Relaxed structures from a DFT study of an ordered alloy with Mn on 1 of 8 Al sites in AlN (P63mc); wurtzite structure, neutral Al7MnN8 cell of symmetry P3m1, in tension along [0001]

They can include metastable forms, forms that only their symmetry keeps from distorting, and reference structures, such as a clean host or a free molecule. Many lattices were held, and may come from another functional.

The crystal with its guest (Al7MnN8, net moment 4 μB), relaxed in r2SCAN with its tensile strain held at 1% and its other strains free:
{"group": "P3m1", "cell": {"a": 6.249, "c": 5.025}, "sites": [["Al", "1a", 0, 0, 0.4987], ["Al", "3d", 0.0034, 0.5017, 0.4979], ["Al", "3d", 0.1659, 0.3319, 0.0002], ["Mn", "1c", "2/3", "1/3", 0.9889], ["N", "1a", 0, 0, 0.8786], ["N", "1c", "2/3", "1/3", 0.3942], ["N", "3d", 0.0147, 0.5073, 0.8755], ["N", "3d", 0.1661, 0.3322, 0.3782]]}

The crystal with its guest (Al7MnN8, net moment 4 μB), relaxed in r2SCAN with its tensile strain held at 2.5% and its other strains free:
{"group": "P3m1", "cell": {"a": 6.229, "c": 5.1}, "sites": [["Al", "1b", "1/3", "2/3", 0.5001], ["Al", "3d", 0.0015, 0.5007, 0.9983], ["Al", "3d", 0.3363, 0.1682, 0.5008], ["Mn", "1a", 0, 0, 0.0083], ["N", "1a", 0, 0, 0.6058], ["N", "1b", "1/3", "2/3", 0.1228], ["N", "3d", 0.001, 0.5005, 0.6234], ["N", "3d", 0.3477, 0.1739, 0.1264]]}

The crystal with its guest (Al7MnN8, net moment 4 μB), relaxed in r2SCAN with its tensile strain held at 5% and its other strains free:
{"group": "P3m1", "cell": {"a": 6.19, "c": 5.224}, "sites": [["Al", "1c", "2/3", "1/3", 0.5005], ["Al", "3d", 0.1658, 0.3315, 0.5007], ["Al", "3d", 0.335, 0.1675, 0.0033], ["Mn", "1b", "1/3", "2/3", 0.0005], ["N", "1b", "1/3", "2/3", 0.3969], ["N", "1c", "2/3", "1/3", 0.8746], ["N", "3d", 0.1607, 0.3213, 0.8702], ["N", "3d", 0.3341, 0.167, 0.3736]]}

The crystal with its guest (Al7MnN8, net moment 4 μB), relaxed in r2SCAN with its tensile strain held at 7.5% and its other strains free:
{"group": "P3m1", "cell": {"a": 6.165, "c": 5.348}, "sites": [["Al", "1a", 0, 0, 0.4992], ["Al", "3d", 0.0014, 0.5007, 0.4982], ["Al", "3d", 0.1657, 0.3315, 0.996], ["Mn", "1c", "2/3", "1/3", 0.9942], ["N", "1a", 0, 0, 0.1264], ["N", "1c", "2/3", "1/3", 0.6022], ["N", "3d", 0.0108, 0.5054, 0.1317], ["N", "3d", 0.1664, 0.3328, 0.6281]]}

The crystal with its guest (Al7MnN8, net moment 4 μB), relaxed in r2SCAN with its tensile strain held at 10% and its other strains free:
{"group": "P3m1", "cell": {"a": 6.152, "c": 5.473}, "sites": [["Al", "1a", 0, 0, 0.4998], ["Al", "3d", 0.0016, 0.5008, 0.4976], ["Al", "3d", 0.1657, 0.3315, 0.9957], ["Mn", "1c", "2/3", "1/3", 0.9927], ["N", "1a", 0, 0, 0.1267], ["N", "1c", "2/3", "1/3", 0.6019], ["N", "3d", 0.0106, 0.5053, 0.1325], ["N", "3d", 0.1665, 0.333, 0.6285]]}

The crystal with its guest (Al7MnN8, net moment 4 μB), relaxed in r2SCAN with its tensile strain held at 12.5% and its other strains free:
{"group": "P3m1", "cell": {"a": 6.14, "c": 5.597}, "sites": [["Al", "1b", "1/3", "2/3", 0.5018], ["Al", "3d", 0.0018, 0.5009, 0.996], ["Al", "3d", 0.3347, 0.1674, 0.4975], ["Mn", "1a", 0, 0, 0.9921], ["N", "1a", 0, 0, 0.6002], ["N", "1b", "1/3", "2/3", 0.1256], ["N", "3d", 0, 0.5, 0.6284], ["N", "3d", 0.3435, 0.1718, 0.1328]]}

The crystal with its guest (Al7MnN8, net moment 4 μB), relaxed in r2SCAN with its tensile strain held at 15% and its other strains free:
{"group": "P3m1", "cell": {"a": 6.134, "c": 5.722}, "sites": [["Al", "1b", "1/3", "2/3", 0.506], ["Al", "3d", 0.0018, 0.5009, 0.9975], ["Al", "3d", 0.3347, 0.1674, 0.4982], ["Mn", "1a", 0, 0, 0.9938], ["N", "1a", 0, 0, 0.5973], ["N", "1b", "1/3", "2/3", 0.1222], ["N", "3d", 0.3433, 0.1717, 0.1321], ["N", "3d", 0.5002, 0.0004, 0.6271]]}

The crystal with its guest (Al7MnN8, net moment 4 μB), relaxed in r2SCAN with its tensile strain held at 17.5% and its other strains free:
{"group": "P3m1", "cell": {"a": 6.136, "c": 5.846}, "sites": [["Al", "1b", "1/3", "2/3", 0.5141], ["Al", "3d", 0.0015, 0.5008, 0.0002], ["Al", "3d", 0.3347, 0.1673, 0.4997], ["Mn", "1a", 0, 0, 0.9981], ["N", "1a", 0, 0, 0.5925], ["N", "1b", "1/3", "2/3", 0.1153], ["N", "3d", 0.3432, 0.1716, 0.1303], ["N", "3d", 0.5006, 0.0013, 0.6244]]}

The crystal with its guest (Al7MnN8, net moment 4 μB), relaxed in r2SCAN with its tensile strain held at 18.12% and its other strains free:
{"group": "P3m1", "cell": {"a": 6.14, "c": 5.877}, "sites": [["Al", "1b", "1/3", "2/3", 0.5192], ["Al", "3d", 0.0013, 0.5006, 0.0015], ["Al", "3d", 0.3347, 0.1673, 0.5002], ["Mn", "1a", 0, 0, 0.0007], ["N", "1a", 0, 0, 0.5901], ["N", "1b", "1/3", "2/3", 0.111], ["N", "3d", 0.3433, 0.1717, 0.1295], ["N", "3d", 0.5009, 0.0018, 0.6231]]}

The crystal with its guest (Al7MnN8, net moment 4 μB), relaxed in r2SCAN with its tensile strain held at 16.25% and its other strains free:
{"group": "P3m1", "cell": {"a": 6.135, "c": 5.784}, "sites": [["Al", "1c", "2/3", "1/3", 0.5124], ["Al", "3d", 0.166, 0.3321, 0.4985], ["Al", "3d", 0.3349, 0.1674, 0.9987], ["Mn", "1b", "1/3", "2/3", 0.9963], ["N", "1b", "1/3", "2/3", 0.5942], ["N", "1c", "2/3", "1/3", 0.1173], ["N", "3d", 0.1617, 0.3233, 0.1316], ["N", "3d", 0.3321, 0.1661, 0.6259]]}

The crystal with its guest (Al7MnN8, net moment 4 μB), relaxed in r2SCAN with its tensile strain held at 16.72% and its other strains free:
{"group": "P3m1", "cell": {"a": 6.137, "c": 5.807}, "sites": [["Al", "1b", "1/3", "2/3", 0.5174], ["Al", "3d", 0.0014, 0.5007, 0.9987], ["Al", "3d", 0.3347, 0.1673, 0.4984], ["Mn", "1a", 0, 0, 0.9976], ["N", "1a", 0, 0, 0.593], ["N", "1b", "1/3", "2/3", 0.1128], ["N", "3d", 0.3435, 0.1718, 0.1314], ["N", "3d", 0.5009, 0.0018, 0.6259]]}

The crystal with its guest (Al7MnN8, net moment 4 μB), relaxed in PBEsol with its tensile strain held at 1% and its other strains free:
{"group": "P3m1", "cell": {"a": 6.253, "c": 5.027}, "sites": [["Al", "1b", "1/3", "2/3", 0.5008], ["Al", "3d", 0.0017, 0.5009, 0.9996], ["Al", "3d", 0.3358, 0.1679, 0.5026], ["Mn", "1a", 0, 0, 0.0105], ["N", "1a", 0, 0, 0.6124], ["N", "1b", "1/3", "2/3", 0.1211], ["N", "3d", 0.001, 0.5005, 0.621], ["N", "3d", 0.3443, 0.1721, 0.1232]]}

The crystal with its guest (Al7MnN8, net moment 4 μB), relaxed in PBEsol with its tensile strain held at 2.5% and its other strains free:
{"group": "P3m1", "cell": {"a": 6.232, "c": 5.102}, "sites": [["Al", "1b", "1/3", "2/3", 0.4996], ["Al", "3d", 0.0018, 0.5009, 0.998], ["Al", "3d", 0.3355, 0.1677, 0.5011], ["Mn", "1a", 0, 0, 0.0077], ["N", "1a", 0, 0, 0.6128], ["N", "1b", "1/3", "2/3", 0.1228], ["N", "3d", 0.0009, 0.5004, 0.6227], ["N", "3d", 0.344, 0.172, 0.1252]]}

The crystal with its guest (Al7MnN8, net moment 4 μB), relaxed in PBEsol with its tensile strain held at 5% and its other strains free:
{"group": "P3m1", "cell": {"a": 6.197, "c": 5.226}, "sites": [["Al", "1a", 0, 0, 0.5018], ["Al", "3d", 0.0017, 0.5008, 0.5006], ["Al", "3d", 0.1657, 0.3314, 0.004], ["Mn", "1c", "2/3", "1/3", 0.9983], ["N", "1a", 0, 0, 0.8747], ["N", "1c", "2/3", "1/3", 0.3885], ["N", "3d", 0.0093, 0.5047, 0.8716], ["N", "3d", 0.1663, 0.3326, 0.3746]]}

The crystal with its guest (Al7MnN8, net moment 4 μB), relaxed in PBEsol with its tensile strain held at 7.5% and its other strains free:
{"group": "P3m1", "cell": {"a": 6.166, "c": 5.351}, "sites": [["Al", "1c", "2/3", "1/3", 0.4979], ["Al", "3d", 0.1661, 0.3321, 0.4983], ["Al", "3d", 0.3353, 0.1677, 0.9947], ["Mn", "1b", "1/3", "2/3", 0.9953], ["N", "1b", "1/3", "2/3", 0.6095], ["N", "1c", "2/3", "1/3", 0.1271], ["N", "3d", 0.1631, 0.3261, 0.1309], ["N", "3d", 0.3339, 0.167, 0.6275]]}

The crystal with its guest (Al7MnN8, net moment 4 μB), relaxed in PBEsol with its tensile strain held at 10% and its other strains free:
{"group": "P3m1", "cell": {"a": 6.147, "c": 5.475}, "sites": [["Al", "1b", "1/3", "2/3", 0.4982], ["Al", "3d", 0.0021, 0.5011, 0.9941], ["Al", "3d", 0.3345, 0.1672, 0.4978], ["Mn", "1a", 0, 0, 0.9926], ["N", "1a", 0, 0, 0.6092], ["N", "1b", "1/3", "2/3", 0.1276], ["N", "3d", 0.0005, 0.5002, 0.6282], ["N", "3d", 0.3398, 0.1699, 0.1321]]}

The crystal with its guest (Al7MnN8, net moment 4 μB), relaxed in PBEsol with its tensile strain held at 12.5% and its other strains free:
{"group": "P3m1", "cell": {"a": 6.133, "c": 5.599}, "sites": [["Al", "1b", "1/3", "2/3", 0.4991], ["Al", "3d", 0.0022, 0.5011, 0.9944], ["Al", "3d", 0.3344, 0.1672, 0.4975], ["Mn", "1a", 0, 0, 0.9918], ["N", "1a", 0, 0, 0.6076], ["N", "1b", "1/3", "2/3", 0.1271], ["N", "3d", 0.0002, 0.5001, 0.6287], ["N", "3d", 0.3391, 0.1696, 0.1322]]}

The crystal with its guest (Al7MnN8, net moment 4 μB), relaxed in PBEsol with its tensile strain held at 15% and its other strains free:
{"group": "P3m1", "cell": {"a": 6.126, "c": 5.724}, "sites": [["Al", "1a", 0, 0, 0.5019], ["Al", "3d", 0.0009, 0.5004, 0.4983], ["Al", "3d", 0.1656, 0.3312, 0.9952], ["Mn", "1c", "2/3", "1/3", 0.9937], ["N", "1a", 0, 0, 0.1251], ["N", "1c", "2/3", "1/3", 0.6044], ["N", "3d", 0.0054, 0.5027, 0.1315], ["N", "3d", 0.1667, 0.3334, 0.628]]}

The crystal with its guest (Al7MnN8, net moment 4 μB), relaxed in PBEsol with its tensile strain held at 18.75% and its other strains free:
{"group": "P3m1", "cell": {"a": 6.133, "c": 5.91}, "sites": [["Al", "1b", "1/3", "2/3", 0.5128], ["Al", "3d", 0.0019, 0.5009, 0.9985], ["Al", "3d", 0.3343, 0.1672, 0.5014], ["Mn", "1a", 0, 0, 0.0043], ["N", "1a", 0, 0, 0.5949], ["N", "1b", "1/3", "2/3", 0.1155], ["N", "3d", 0.3393, 0.1697, 0.128], ["N", "3d", 0.5006, 0.0012, 0.6242]]}

The crystal with its guest (Al7MnN8, net moment 4 μB), relaxed in PBEsol with its tensile strain held at 17.5% and its other strains free:
{"group": "P3m1", "cell": {"a": 6.129, "c": 5.848}, "sites": [["Al", "1b", "1/3", "2/3", 0.5109], ["Al", "3d", 0.0019, 0.5009, 0.9967], ["Al", "3d", 0.3344, 0.1672, 0.4995], ["Mn", "1a", 0, 0, 0.002], ["N", "1a", 0, 0, 0.5974], ["N", "1b", "1/3", "2/3", 0.1172], ["N", "3d", 0.3395, 0.1698, 0.13], ["N", "3d", 0.5006, 0.0011, 0.6261]]}

The crystal with its guest (Al7MnN8, net moment 4 μB), relaxed in RPBE with its tensile strain held at 1% and its other strains free:
{"group": "P3m1", "cell": {"a": 6.325, "c": 5.099}, "sites": [["Al", "1a", 0, 0, 0.501], ["Al", "3d", 0.003, 0.5015, 0.502], ["Al", "3d", 0.1659, 0.3318, 0.9994], ["Mn", "1c", "2/3", "1/3", 0.0107], ["N", "1a", 0, 0, 0.1215], ["N", "1c", "2/3", "1/3", 0.6078], ["N", "3d", 0.0133, 0.5067, 0.1244], ["N", "3d", 0.1661, 0.3323, 0.6218]]}

The crystal with its guest (Al7MnN8, net moment 4 μB), relaxed in RPBE with its tensile strain held at 2.5% and its other strains free:
{"group": "P3m1", "cell": {"a": 6.305, "c": 5.175}, "sites": [["Al", "1a", 0, 0, 0.5], ["Al", "3d", 0.0027, 0.5013, 0.5008], ["Al", "3d", 0.1659, 0.3318, 0.9981], ["Mn", "1c", "2/3", "1/3", 0.0077], ["N", "1a", 0, 0, 0.1231], ["N", "1c", "2/3", "1/3", 0.6075], ["N", "3d", 0.0129, 0.5065, 0.1263], ["N", "3d", 0.1662, 0.3324, 0.6234]]}

The crystal with its guest (Al7MnN8, net moment 4 μB), relaxed in RPBE with its tensile strain held at 5% and its other strains free:
{"group": "P3m1", "cell": {"a": 6.271, "c": 5.301}, "sites": [["Al", "1a", 0, 0, 0.4995], ["Al", "3d", 0.0018, 0.5009, 0.4993], ["Al", "3d", 0.1658, 0.3315, 0.9964], ["Mn", "1c", "2/3", "1/3", 0.0015], ["N", "1a", 0, 0, 0.1254], ["N", "1c", "2/3", "1/3", 0.6055], ["N", "3d", 0.0114, 0.5057, 0.1291], ["N", "3d", 0.1663, 0.3327, 0.6259]]}

The crystal with its guest (Al7MnN8, net moment 4 μB), relaxed in RPBE with its tensile strain held at 7.5% and its other strains free:
{"group": "P3m1", "cell": {"a": 6.245, "c": 5.427}, "sites": [["Al", "1b", "1/3", "2/3", 0.4995], ["Al", "3d", 0.0019, 0.501, 0.9956], ["Al", "3d", 0.3347, 0.1674, 0.4985], ["Mn", "1a", 0, 0, 0.9961], ["N", "1a", 0, 0, 0.604], ["N", "1b", "1/3", "2/3", 0.1264], ["N", "3d", 0.0005, 0.5003, 0.6275], ["N", "3d", 0.3431, 0.1716, 0.1311]]}

The crystal with its guest (Al7MnN8, net moment 4 μB), relaxed in RPBE with its tensile strain held at 10% and its other strains free:
{"group": "P3m1", "cell": {"a": 6.229, "c": 5.554}, "sites": [["Al", "1a", 0, 0, 0.5006], ["Al", "3d", 0.0015, 0.5007, 0.4981], ["Al", "3d", 0.1657, 0.3313, 0.9955], ["Mn", "1c", "2/3", "1/3", 0.9938], ["N", "1a", 0, 0, 0.1263], ["N", "1c", "2/3", "1/3", 0.6036], ["N", "3d", 0.0091, 0.5046, 0.1318], ["N", "3d", 0.1665, 0.333, 0.6279]]}

The crystal with its guest (Al7MnN8, net moment 4 μB), relaxed in RPBE with its tensile strain held at 12.5% and its other strains free:
{"group": "P3m1", "cell": {"a": 6.218, "c": 5.68}, "sites": [["Al", "1b", "1/3", "2/3", 0.5024], ["Al", "3d", 0.0019, 0.501, 0.9963], ["Al", "3d", 0.3346, 0.1673, 0.4983], ["Mn", "1a", 0, 0, 0.9945], ["N", "1a", 0, 0, 0.601], ["N", "1b", "1/3", "2/3", 0.1247], ["N", "3d", 0, 0.5, 0.6275], ["N", "3d", 0.3421, 0.1711, 0.1316]]}

The crystal with its guest (Al7MnN8, net moment 4 μB), relaxed in RPBE with its tensile strain held at 16.57% and its other strains free:
{"group": "P3m1", "cell": {"a": 6.22, "c": 5.885}, "sites": [["Al", "1b", "1/3", "2/3", 0.5157], ["Al", "3d", 0.0016, 0.5008, 0.9994], ["Al", "3d", 0.3344, 0.1672, 0.5005], ["Mn", "1a", 0, 0, 0.0081], ["N", "1a", 0, 0, 0.5896], ["N", "1b", "1/3", "2/3", 0.1123], ["N", "3d", 0.343, 0.1715, 0.1288], ["N", "3d", 0.5007, 0.0014, 0.6241]]}

The crystal with its guest (Al7MnN8, net moment 4 μB), relaxed in RPBE with its tensile strain held at 16.25% and its other strains free:
{"group": "P3m1", "cell": {"a": 6.22, "c": 5.869}, "sites": [["Al", "1b", "1/3", "2/3", 0.5191], ["Al", "3d", 0.0015, 0.5007, 0.9981], ["Al", "3d", 0.3344, 0.1672, 0.4994], ["Mn", "1a", 0, 0, 0.0087], ["N", "1a", 0, 0, 0.5891], ["N", "1b", "1/3", "2/3", 0.1104], ["N", "3d", 0.3433, 0.1716, 0.1299], ["N", "3d", 0.5009, 0.0019, 0.6249]]}

The crystal with its guest (Al7MnN8, net moment 4 μB), relaxed in RPBE with its tensile strain held at 15% and its other strains free:
{"group": "P3m1", "cell": {"a": 6.217, "c": 5.806}, "sites": [["Al", "1a", 0, 0, 0.4893], ["Al", "3d", 0.0011, 0.5005, 0.5009], ["Al", "3d", 0.1657, 0.3315, 0.0025], ["Mn", "1c", "2/3", "1/3", 0.9985], ["N", "1a", 0, 0, 0.8821], ["N", "1c", "2/3", "1/3", 0.4052], ["N", "3d", 0.0091, 0.5046, 0.8694], ["N", "3d", 0.1671, 0.3342, 0.3743]]}

The crystal with its guest (Al7MnN8, net moment 4 μB), relaxed in RPBE with its tensile strain held at 15.64% and its other strains free:
{"group": "P3m1", "cell": {"a": 6.218, "c": 5.838}, "sites": [["Al", "1c", "2/3", "1/3", 0.5152], ["Al", "3d", 0.1661, 0.3322, 0.4993], ["Al", "3d", 0.335, 0.1675, 0.9976], ["Mn", "1b", "1/3", "2/3", 0.0044], ["N", "1b", "1/3", "2/3", 0.5924], ["N", "1c", "2/3", "1/3", 0.1139], ["N", "3d", 0.162, 0.3239, 0.1302], ["N", "3d", 0.3319, 0.166, 0.6256]]}
